Relaxed structures from a DFT study of Cu on Si's site in Si (Fd-3m)

They can include metastable forms and reference structures, such as a clean host or a free molecule. Learned potentials proposed many of the starting structures, and made any amorphous part.

A periodic cell (CuSi255, charge +1), relaxed in HSE06:
256
Lattice="-10.8781 10.8781 10.8781 10.8781 -10.8781 10.8781 10.8781 10.8781 -10.8781" pbc="T T T"
Si 9.53 9.525 -9.522
Si 10.885 8.163 -8.16
Si 8.169 10.878 -8.158
Si 9.526 6.811 -6.794
Si 14.957 6.797 -6.797
Si 6.809 9.526 -6.793
Si 6.811 14.931 -6.794
Si 10.875 5.441 -5.437
Si 5.439 5.467 -5.438
Si 8.167 8.168 -5.431
Si 13.598 8.155 -5.434
Si 5.456 10.878 -5.421
Si 5.455 16.274 -5.422
Si 4.083 4.119 -4.07
Si 6.804 6.814 -4.073
Si 12.238 6.798 -4.071
Si 4.084 9.526 -4.068
Si 9.532 9.521 -4.065
Si 6.826 12.233 -4.051
Si 4.083 14.931 -4.066
Si 8.155 5.439 -2.722
Si 13.591 5.416 -2.728
Si 2.713 5.462 -2.71
Si 5.446 8.168 -2.71
Si 10.884 8.16 -2.702
Si 2.719 10.878 -2.708
Si 8.199 10.878 -2.678
Si 5.449 13.584 -2.703
Si 2.725 16.294 -2.71
Si 6.793 4.078 -1.367
Si 12.233 4.053 -1.372
Si 17.682 4.064 -1.366
Si 4.083 6.811 -1.351
Si 9.521 6.792 -1.356
Si 14.961 6.759 -1.368
Si 1.355 14.945 -1.351
Si 4.078 17.676 -1.368
Si 1.356 9.524 -1.347
Si 6.813 9.521 -1.345
Si 4.082 12.232 -1.347
Si 2.72 2.724 -0.005
Si 8.142 2.706 -0.01
Si 13.596 2.702 -0.008
Si 5.441 5.441 -0.002
Si 10.861 5.395 -0.016
Si 16.317 5.412 0
Si 13.575 8.093 -0.007
Si 2.717 8.163 0.008
Si 8.176 8.16 0.007
Si -0.008 10.88 0.01
Si 5.446 10.876 0.01
Si 2.721 13.593 0.008
Si 2.718 19.033 -0.005
Si 12.223 6.731 1.346
Si 9.507 -1.352 1.355
Si 14.965 -1.351 1.352
Si 1.365 1.36 1.356
Si 6.786 1.354 1.357
Si 12.229 1.351 1.352
Si 17.687 1.352 1.355
Si -1.352 4.067 1.356
Si 4.079 4.082 1.358
Si 9.505 4.053 1.356
Si 14.959 4.051 1.358
Si 1.358 6.797 1.36
Si 6.806 6.798 1.361
Si 4.083 9.518 1.366
Si 9.544 9.518 1.376
Si 1.355 12.238 1.366
Si 6.807 12.24 1.366
Si 4.08 14.96 1.36
Si 1.359 17.675 1.358
Si 5.431 -2.715 2.722
Si 10.87 -2.702 2.721
Si 16.325 -2.702 2.719
Si 2.719 0 2.72
Si 8.147 0 2.72
Si 13.597 0 2.72
Si 0.007 2.715 2.722
Si 5.431 2.715 2.718
Si 10.87 2.702 2.719
Si 16.325 2.702 2.721
Si -2.711 5.416 2.726
Si 2.719 5.439 2.72
Si 8.149 5.416 2.714
Si 13.597 5.401 2.72
Si 10.869 8.092 2.698
Si -0.006 8.155 2.719
Si 5.443 8.155 2.721
Si 2.719 10.878 2.72
Si 8.171 10.878 2.72
Si -0.006 13.602 2.721
Si 5.443 13.602 2.719
Si -2.711 16.34 2.714
Si 2.719 16.317 2.72
Si 12.318 9.377 4
Si 9.505 -4.053 4.084
Si 14.959 -4.051 4.082
Si 1.365 -1.36 4.084
Si 6.786 -1.354 4.083
Si 12.229 -1.351 4.088
Si -1.348 1.354 4.083
Si 4.073 1.36 4.084
Si 9.507 1.352 4.085
Si 14.965 1.351 4.088
Si 1.359 4.082 4.081
Si 6.79 4.067 4.084
Si 12.235 4.051 4.082
Si 14.971 6.731 4.094
Si -1.369 6.798 4.079
Si 4.08 6.797 4.08
Si 9.509 6.759 4.084
Si 1.355 9.518 4.074
Si 6.807 9.517 4.074
Si -1.369 12.24 4.074
Si 4.083 12.239 4.074
Si -4.071 14.997 4.084
Si 1.358 14.96 4.08
Si 5.441 -5.441 5.442
Si 13.596 -2.702 5.447
Si 0.01 -0.002 5.447
Si 5.428 0.002 5.447
Si 2.718 2.724 5.444
Si 8.149 2.71 5.447
Si 13.598 2.702 5.447
Si -0.003 5.441 5.442
Si 5.441 5.437 5.441
Si 10.877 5.411 5.44
Si 13.619 8.092 5.448
Si -2.738 8.16 5.433
Si 2.721 8.163 5.432
Si 8.173 8.155 5.425
Si -0.008 10.877 5.429
Si 5.446 10.88 5.429
Si -2.735 13.601 5.425
Si 2.717 13.593 5.432
Si 10.861 -5.395 5.456
Si 8.142 -2.706 5.45
Si 10.86 0 5.457
Si -2.704 2.706 5.45
Si 9.576 9.511 6.741
Si -4.138 12.245 6.741
Si 9.521 -6.792 6.796
Si 6.793 -4.078 6.807
Si 12.233 -4.053 6.812
Si 4.073 -1.361 6.808
Si 9.49 -1.355 6.827
Si 1.365 1.361 6.808
Si 6.784 1.357 6.814
Si 12.232 1.352 6.81
Si -1.355 4.078 6.807
Si 4.078 4.08 6.807
Si 9.512 4.064 6.805
Si -4.083 6.791 6.796
Si 1.355 6.811 6.791
Si 6.806 6.801 6.794
Si 12.233 6.759 6.808
Si -1.375 9.521 6.785
Si 4.082 9.525 6.787
Si 1.356 12.232 6.787
Si 6.813 12.235 6.785
Si 4.083 14.945 6.791
Si -1.368 14.956 6.794
Si -5.446 8.16 8.141
Si -0.008 8.168 8.15
Si 5.449 8.172 8.143
Si 10.892 8.155 8.144
Si -2.761 10.878 8.118
Si 2.719 10.878 8.148
Si 8.199 10.879 8.118
Si -5.454 13.601 8.144
Si -0.011 13.584 8.143
Si 5.446 13.588 8.15
Si 8.155 -5.439 8.162
Si 5.424 -2.723 8.174
Si 10.867 -2.706 8.175
Si 2.719 0 8.172
Si 8.117 0 8.2
Si 0.014 2.723 8.174
Si 5.432 2.718 8.176
Si 10.87 2.71 8.168
Si -2.717 5.439 8.162
Si 8.161 5.439 8.156
Si 2.725 5.462 8.15
Si 12.238 -6.798 9.51
Si 9.51 -4.078 9.524
Si 1.375 -1.36 9.545
Si 4.063 1.36 9.545
Si 9.503 1.357 9.533
Si -4.072 4.078 9.524
Si 1.355 4.119 9.51
Si 6.795 4.087 9.522
Si -1.366 6.814 9.513
Si 4.083 6.825 9.506
Si 9.523 6.801 9.511
Si -4.094 9.521 9.504
Si 1.354 9.526 9.508
Si 6.826 9.523 9.491
Si -6.805 12.24 9.51
Si -1.388 12.233 9.491
Si 4.084 12.23 9.508
Si 6.74 -1.367 9.577
Si -1.302 1.367 9.577
Si 8.167 -8.168 10.871
Si 10.875 -5.441 10.876
Si 8.143 -2.723 10.893
Si -2.706 2.723 10.893
Si 8.141 2.718 10.885
Si 2.741 2.786 10.87
Si -5.437 5.441 10.876
Si 10.876 5.437 10.876
Si -0.001 5.467 10.878
Si 5.455 5.483 10.862
Si -2.729 8.168 10.871
Si 2.72 8.176 10.871
Si 8.174 8.172 10.868
Si -10.869 10.88 10.871
Si -5.45 10.876 10.871
Si -0.019 10.878 10.861
Si 5.456 10.878 10.861
Si 0.098 0.008 10.977
Si 5.34 -0.007 10.977
Si 6.807 -4.119 12.234
Si 9.509 -1.361 12.244
Si -1.369 4.119 12.234
Si 4.093 4.147 12.224
Si 9.51 4.08 12.239
Si -4.088 6.811 12.234
Si 1.357 6.827 12.236
Si 6.811 6.825 12.234
Si -6.805 9.518 12.234
Si 3.998 -1.5 12.319
Si 6.772 1.36 12.254
Si 1.44 1.501 12.318
Si 5.446 -2.786 13.62
Cu 2.719 0 13.598
Si 8.145 0 13.598
Si -0.008 2.786 13.62
Si 5.447 2.786 13.576
Si -2.729 5.462 13.604
Si 2.719 5.477 13.598
Si 6.772 -1.36 14.942
Si -1.334 1.36 14.942
Si 3.998 1.5 14.877
Si -4.072 4.08 14.957
Si 1.345 4.147 14.972
Si 0.098 -0.008 16.219
Si 5.34 0.008 16.219
Si -2.703 2.718 16.311
Si 2.697 2.786 16.325
Si 4.063 -1.36 17.651
Si 1.375 1.36 17.651
Si 2.719 0 19.024
Si 0.006 2.718 19.02
Si 1.365 -1.361 20.388
Si -1.346 1.357 20.383

A periodic cell (CuSi255, net moment 1 μB), relaxed in r2SCAN:
256
Lattice="-10.8885 10.8885 10.8885 10.8885 -10.8885 10.8885 10.8885 10.8885 -10.8885" pbc="T T T"
Si 9.526 9.527 -9.527
Si 10.887 8.166 -8.167
Si 8.165 10.889 -8.166
Si 9.525 6.804 -6.805
Si 6.804 9.527 -6.806
Si 10.887 5.443 -5.445
Si 8.164 8.165 -5.445
Si 5.443 10.888 -5.444
Si 9.526 4.083 -4.083
Si 14.972 4.084 -4.083
Si 6.804 6.803 -4.084
Si 12.248 6.805 -4.084
Si 4.082 9.527 -4.083
Si 9.526 9.527 -4.084
Si 6.804 12.251 -4.084
Si 4.083 14.975 -4.084
Si 10.888 2.723 -2.721
Si 16.331 2.723 -2.721
Si 8.166 5.444 -2.722
Si 13.609 5.446 -2.722
Si 5.443 8.165 -2.723
Si 10.888 8.167 -2.723
Si 2.722 10.889 -2.723
Si 8.165 10.887 -2.723
Si 5.444 13.612 -2.723
Si 2.722 16.334 -2.722
Si 4.082 1.36 -1.36
Si 9.528 1.362 -1.36
Si 14.97 1.362 -1.36
Si 1.36 4.083 -1.36
Si 6.805 4.083 -1.361
Si 12.249 4.087 -1.359
Si 4.083 6.804 -1.362
Si 9.528 6.807 -1.36
Si 1.361 9.527 -1.362
Si 6.805 9.527 -1.361
Si 4.083 12.25 -1.362
Si 1.36 14.972 -1.361
Si -0.002 0 0.001
Si 5.445 0 0.001
Si 10.889 -0.001 0.001
Si 16.33 0.001 0.003
Si 2.722 2.722 0.001
Si 8.167 2.723 0.001
Si 13.61 2.724 0.001
Si -0.001 5.445 0.001
Si 5.444 5.444 0
Si 10.891 5.451 0.004
Si 2.721 8.166 0
Si 8.167 8.168 0.002
Si 0 10.888 -0.001
Si 5.444 10.889 -0.001
Si 2.722 13.611 0
Si 0 16.333 0.001
Si 4.084 -1.362 1.361
Si 9.528 -1.362 1.362
Si 14.97 -1.362 1.362
Si 1.36 1.362 1.361
Si 6.806 1.362 1.362
Si 12.249 1.363 1.361
Si 17.692 1.362 1.362
Si 4.083 4.083 1.362
Si 9.529 4.087 1.361
Si 14.97 4.087 1.363
Si 1.361 6.806 1.362
Si 6.805 6.806 1.361
Si 12.251 6.818 1.366
Si -1.362 9.529 1.362
Si 4.083 9.527 1.361
Si 9.531 9.528 1.363
Si 1.36 12.249 1.361
Si 6.805 12.248 1.362
Si -1.362 14.971 1.361
Si 4.083 14.971 1.362
Si 1.361 17.694 1.362
Si 5.446 -2.724 2.723
Si 10.889 -2.724 2.722
Si 16.331 -2.724 2.723
Si 2.722 0 2.722
Si 8.167 0 2.722
Si 13.61 0 2.723
Si -0.002 2.723 2.723
Si 5.444 2.723 2.722
Si 10.889 2.725 2.722
Si 16.331 2.724 2.722
Si -2.726 5.449 2.724
Si 2.722 5.445 2.722
Si 8.167 5.447 2.722
Si 13.61 5.451 2.723
Si -0.001 8.167 2.722
Si 5.444 8.167 2.722
Si 10.9 8.184 2.733
Si 2.722 10.888 2.723
Si 8.168 10.888 2.723
Si -0.001 13.61 2.723
Si 5.444 13.61 2.722
Si 2.722 16.332 2.722
Si 4.083 -4.084 4.083
Si 1.36 -1.361 4.084
Si 6.806 -1.361 4.083
Si 12.25 -1.362 4.083
Si -1.363 1.362 4.083
Si 4.083 1.361 4.083
Si 9.528 1.362 4.082
Si 14.971 1.363 4.084
Si -4.086 4.087 4.084
Si 1.36 4.084 4.083
Si 6.806 4.084 4.083
Si 12.25 4.087 4.083
Si -1.362 6.807 4.084
Si 4.083 6.806 4.083
Si 9.529 6.81 4.083
Si 1.36 9.527 4.084
Si 6.805 9.528 4.083
Si -1.362 12.248 4.083
Si 4.083 12.249 4.084
Si 1.361 14.971 4.083
Si 5.444 -5.444 5.444
Si 2.722 -2.722 5.444
Si 8.167 -2.723 5.444
Si 13.611 -2.724 5.444
Si -0.002 0 5.444
Si 5.445 0 5.443
Si 10.89 0.001 5.442
Si -2.724 2.724 5.444
Si 2.721 2.722 5.444
Si 8.167 2.724 5.443
Si 13.61 2.724 5.444
Si -0.001 5.444 5.445
Si 5.444 5.445 5.444
Si 10.889 5.449 5.444
Si -2.725 8.168 5.443
Si 2.722 8.166 5.445
Si 8.167 8.168 5.445
Si -0.001 10.889 5.446
Si 5.444 10.888 5.445
Si 10.887 10.882 5.448
Si -2.725 13.608 5.443
Si 2.721 13.611 5.445
Si 9.528 -6.807 6.805
Si 6.805 -4.083 6.805
Si 12.249 -4.086 6.804
Si 4.082 -1.36 6.804
Si 9.531 -1.362 6.802
Si 1.361 1.36 6.805
Si 6.806 1.362 6.803
Si 12.25 1.362 6.805
Si -1.361 4.083 6.806
Si 4.083 4.083 6.804
Si 9.528 4.085 6.805
Si -4.085 6.807 6.805
Si 1.36 6.804 6.806
Si 6.804 6.806 6.806
Si 12.249 6.809 6.805
Si -1.362 9.527 6.806
Si 4.082 9.527 6.807
Si 9.521 9.527 6.813
Si -4.084 12.249 6.806
Si 1.361 12.25 6.807
Si 6.805 12.25 6.807
Si 10.888 -8.167 8.167
Si 8.166 -5.444 8.167
Si 13.609 -5.447 8.166
Si 5.443 -2.72 8.167
Si 10.888 -2.723 8.166
Si 2.722 0 8.166
Si 8.171 0.002 8.161
Si 0.001 2.72 8.168
Si 5.444 2.722 8.164
Si 10.889 2.723 8.166
Si -2.722 5.444 8.167
Si 2.723 5.442 8.168
Si 8.166 5.445 8.166
Si -5.446 8.168 8.167
Si 0 8.165 8.168
Si 5.443 8.166 8.168
Si 10.888 8.168 8.167
Si -8.167 10.888 8.167
Si -2.722 10.887 8.168
Si 2.721 10.889 8.168
Si 8.161 10.89 8.172
Si -5.446 13.609 8.166
Si 9.526 -9.527 9.529
Si 6.804 -6.803 9.529
Si 4.082 -4.079 9.528
Si 9.527 -4.083 9.528
Si 1.361 -1.36 9.528
Si 6.812 -1.361 9.52
Si -1.361 1.36 9.528
Si 4.085 1.361 9.526
Si 9.528 1.362 9.527
Si -4.082 4.082 9.528
Si 1.362 4.078 9.53
Si 6.804 4.082 9.528
Si -6.805 6.806 9.528
Si -1.36 6.803 9.529
Si 4.083 6.803 9.529
Si 9.527 6.805 9.529
Si -9.528 9.528 9.529
Si -4.083 9.526 9.528
Si 1.361 9.527 9.528
Si 6.801 9.527 9.531
Si 8.164 -8.165 10.89
Si 5.441 -5.439 10.891
Si 2.726 -2.707 10.897
Si 8.164 -2.719 10.889
Si 0.008 0.001 10.896
Si 5.446 -0.001 10.884
Si -2.72 2.719 10.89
Si 2.72 2.706 10.899
Si 8.166 2.721 10.889
Si -5.444 5.443 10.889
Si 0.002 5.438 10.891
Si 5.442 5.44 10.89
Si -8.167 8.166 10.889
Si -2.721 8.165 10.89
Si 2.721 8.165 10.889
Si 8.165 8.166 10.89
Si 9.525 -6.803 12.25
Si 4.073 -1.325 12.248
Si 6.803 1.36 12.249
Si -4.081 6.802 12.25
Si 6.8 -4.076 12.25
Si 1.391 1.323 12.267
Si -1.354 4.074 12.251
Si 4.082 4.075 12.251
Si 1.362 6.802 12.251
Si 6.803 6.803 12.25
Si 5.427 -2.701 13.605
Cu 2.72 -0.012 13.618
Si 8.164 0 13.61
Si 0.018 2.699 13.608
Si 5.43 2.705 13.616
Si -2.718 5.439 13.612
Si 2.722 5.439 13.611
Si 8.164 5.441 13.61
Si 4.059 1.328 14.95
Si 4.077 -4.07 14.97
Si 6.8 -1.358 14.971
Si 1.375 -1.322 14.961
Si -1.357 1.357 14.973
Si -4.083 4.082 14.972
Si 1.364 4.073 14.97
Si 6.801 4.077 14.971
Si -1.359 6.802 14.972
Si 4.081 6.802 14.971
Si 5.44 -5.437 16.33
Si 2.712 -2.706 16.324
Si 5.435 0.003 16.327
Si -2.721 2.72 16.332
Si 2.726 2.705 16.323
Si 0.002 5.439 16.331
Si 5.441 5.439 16.331
Si 4.081 -1.36 17.692
Si 1.359 1.359 17.693
Si 4.082 4.078 17.692

A periodic cell (CuSi255, charge -1, net moment 2 μB), relaxed in r2SCAN:
256
Lattice="-10.8885 10.8885 10.8885 10.8885 -10.8885 10.8885 10.8885 10.8885 -10.8885" pbc="T T T"
Si 9.533 9.53 -9.53
Si 10.893 8.17 -8.166
Si 8.171 10.888 -8.166
Si 9.533 6.812 -6.804
Si 6.809 9.529 -6.802
Si 6.81 14.963 -6.803
Si 10.887 5.447 -5.441
Si 5.445 5.452 -5.443
Si 8.172 8.171 -5.438
Si 5.449 10.889 -5.438
Si 5.445 16.32 -5.442
Si 4.078 4.099 -4.08
Si 6.807 6.81 -4.081
Si 12.249 6.806 -4.075
Si 4.085 9.53 -4.078
Si 9.534 9.528 -4.072
Si 6.815 12.246 -4.073
Si 4.085 14.963 -4.078
Si 8.167 5.446 -2.721
Si 13.611 5.432 -2.728
Si 2.722 5.456 -2.716
Si 5.449 8.171 -2.716
Si 10.898 8.174 -2.705
Si 2.721 10.888 -2.716
Si 8.182 10.892 -2.705
Si 5.447 13.606 -2.716
Si 2.721 16.32 -2.716
Si 6.802 4.081 -1.366
Si 12.247 4.075 -1.366
Si 17.695 4.078 -1.363
Si 4.084 6.813 -1.355
Si 9.53 6.804 -1.357
Si 14.966 6.789 -1.364
Si 1.357 9.53 -1.355
Si 6.815 9.528 -1.353
Si 4.086 12.247 -1.355
Si 1.359 14.964 -1.354
Si 2.723 2.723 -0.005
Si 8.16 2.718 -0.004
Si 13.611 2.717 -0.003
Si 5.447 5.447 0
Si 10.887 5.432 -0.001
Si 16.334 5.436 -0.001
Si 13.624 8.146 0.01
Si 2.721 8.17 0.006
Si 8.183 8.174 0.01
Si -0.007 10.888 0.006
Si 5.451 10.888 0.006
Si 2.722 13.606 0.006
Si 2.72 19.054 -0.005
Si 4.079 -1.36 1.358
Si 9.522 -1.359 1.359
Si 14.974 -1.359 1.359
Si 1.365 1.36 1.358
Si 6.799 1.358 1.359
Si 12.246 1.359 1.359
Si 17.698 1.359 1.359
Si -1.355 4.075 1.361
Si 4.083 4.084 1.359
Si 9.522 4.075 1.359
Si 14.971 4.076 1.361
Si 1.358 6.804 1.361
Si 6.812 6.806 1.361
Si 12.245 6.79 1.357
Si 4.086 9.528 1.365
Si 9.557 9.53 1.37
Si 1.357 12.249 1.365
Si 6.815 12.249 1.365
Si 4.085 14.972 1.362
Si 1.36 17.693 1.359
Si 5.438 -2.718 2.723
Si 10.885 -2.717 2.722
Si 16.335 -2.717 2.723
Si 2.722 0 2.723
Si 8.161 0 2.723
Si 13.61 0 2.722
Si 0.006 2.717 2.723
Si 5.438 2.718 2.722
Si 10.885 2.717 2.723
Si 16.335 2.717 2.722
Si -2.716 5.431 2.722
Si 2.722 5.444 2.723
Si 8.16 5.433 2.723
Si 13.61 5.436 2.723
Si 10.899 8.148 2.735
Si -0.006 8.165 2.721
Si 5.449 8.165 2.724
Si 2.722 10.888 2.722
Si 8.183 10.888 2.723
Si -0.006 13.611 2.724
Si 5.449 13.611 2.721
Si -2.718 16.344 2.724
Si 2.721 16.333 2.723
Si 4.083 -4.084 4.086
Si 9.522 -4.075 4.086
Si 14.971 -4.077 4.084
Si 1.364 -1.361 4.087
Si 6.799 -1.358 4.087
Si 12.246 -1.359 4.086
Si -1.356 1.358 4.087
Si 4.079 1.36 4.087
Si 9.522 1.359 4.086
Si 14.974 1.359 4.086
Si 1.361 4.084 4.086
Si 6.799 4.076 4.085
Si 12.249 4.076 4.084
Si -1.369 6.806 4.084
Si 4.085 6.804 4.084
Si 9.524 6.79 4.079
Si 14.976 6.789 4.088
Si 1.357 9.528 4.08
Si 6.815 9.528 4.08
Si -1.372 12.249 4.08
Si 4.086 12.249 4.08
Si 1.358 14.972 4.084
Si 5.447 -5.447 5.445
Si 10.886 -5.432 5.446
Si 8.16 -2.718 5.449
Si 13.611 -2.717 5.448
Si -2.717 2.718 5.448
Si 13.609 2.717 5.448
Si -0.004 5.447 5.445
Si 5.444 5.442 5.448
Si 10.887 5.436 5.446
Si 13.598 8.146 5.436
Si -2.739 8.173 5.435
Si 2.722 8.171 5.439
Si 8.177 8.164 5.44
Si -0.007 10.889 5.439
Si 5.451 10.888 5.439
Si -2.734 13.612 5.44
Si 2.721 13.606 5.439
Si 2.723 -2.723 5.451
Si 0.005 0 5.452
Si 5.438 0 5.452
Si 10.882 -0.001 5.451
Si 2.72 2.723 5.451
Si 8.16 2.717 5.45
Si 9.53 -6.804 6.802
Si 6.802 -4.081 6.811
Si 12.247 -4.075 6.811
Si 4.079 -1.361 6.817
Si 9.517 -1.358 6.816
Si 1.364 1.36 6.817
Si 6.797 1.36 6.816
Si 12.246 1.359 6.81
Si -1.359 4.081 6.811
Si 4.083 4.082 6.813
Si 9.525 4.078 6.808
Si -4.087 6.804 6.802
Si 1.36 6.813 6.799
Si 6.81 6.807 6.803
Si 12.253 6.789 6.809
Si -1.372 9.528 6.798
Si 4.086 9.53 6.8
Si 9.555 9.534 6.777
Si -4.112 12.243 6.778
Si 1.357 12.247 6.8
Si 6.815 12.249 6.798
Si -1.367 14.97 6.803
Si 4.084 14.964 6.799
Si 8.183 10.885 8.15
Si 8.167 -5.446 8.166
Si 5.439 -2.724 8.178
Si 10.884 -2.718 8.172
Si 2.721 0 8.185
Si 8.149 -0.004 8.183
Si 0.004 2.724 8.177
Si 5.434 2.714 8.184
Si 10.882 2.717 8.173
Si -2.724 5.446 8.166
Si 8.165 5.442 8.168
Si 2.72 5.457 8.16
Si -5.454 8.173 8.151
Si -0.006 8.171 8.161
Si 5.448 8.17 8.161
Si 10.893 8.164 8.156
Si -2.739 10.892 8.15
Si 2.722 10.888 8.162
Si -5.45 13.612 8.156
Si -0.005 13.606 8.161
Si 5.449 13.606 8.161
Si 12.249 -6.806 9.52
Si 9.522 -4.081 9.531
Si 9.517 1.36 9.535
Si -4.079 4.081 9.531
Si 1.364 4.1 9.524
Si 6.801 4.084 9.531
Si -6.806 6.806 9.521
Si -1.364 6.811 9.526
Si 4.085 6.814 9.523
Si 9.53 6.807 9.523
Si -4.091 9.528 9.518
Si 1.358 9.53 9.523
Si 6.815 9.53 9.518
Si -6.81 12.249 9.517
Si -1.372 12.246 9.518
Si 4.085 12.247 9.523
Si 1.37 -1.359 9.559
Si 6.777 -1.355 9.556
Si -1.334 1.355 9.555
Si 4.073 1.359 9.559
Si 8.172 -8.171 10.884
Si 10.888 -5.447 10.886
Si 8.155 -2.725 10.893
Si 0.057 0.029 10.947
Si 5.385 -0.029 10.947
Si -2.712 2.724 10.893
Si 2.708 2.743 10.897
Si 8.149 2.715 10.899
Si -5.445 5.447 10.886
Si 10.885 5.442 10.888
Si -0.002 5.453 10.887
Si 5.445 5.456 10.888
Si -2.729 8.171 10.884
Si 2.721 8.171 10.886
Si 8.171 8.17 10.885
Si -10.884 10.888 10.882
Si -5.45 10.889 10.882
Si -0.007 10.889 10.883
Si 5.45 10.888 10.883
Si 4.086 4.098 12.245
Si 9.519 4.082 12.25
Si -4.091 6.814 12.249
Si 1.36 6.812 12.25
Si 6.809 6.814 12.248
Si 6.81 -4.101 12.254
Si 4.01 -1.394 12.327
Si 9.516 -1.361 12.254
Si 1.434 1.394 12.326
Si 6.774 1.359 12.259
Si -1.367 4.101 12.254
Si 5.437 -2.745 13.598
Cu 2.72 0 13.605
Si 8.148 0 13.611
Si 0.006 2.745 13.598
Si 5.433 2.74 13.623
Si -2.73 5.457 13.61
Si 2.721 5.452 13.611
Si 1.437 -1.39 14.899
Si 4.006 1.389 14.898
Si 6.775 -1.36 14.963
Si -1.332 1.36 14.963
Si -4.076 4.082 14.972
Si 1.355 4.098 14.976
Si 6.807 4.098 14.967
Si 0.058 -0.027 16.275
Si 5.386 0.027 16.275
Si -2.706 2.715 16.324
Si 2.733 2.742 16.324
Si 4.074 -1.36 17.665
Si 1.369 1.36 17.665
Si 2.722 0 19.038
Si 0.009 2.715 19.039
Si 1.364 -1.361 20.406
Si -1.354 1.36 20.406
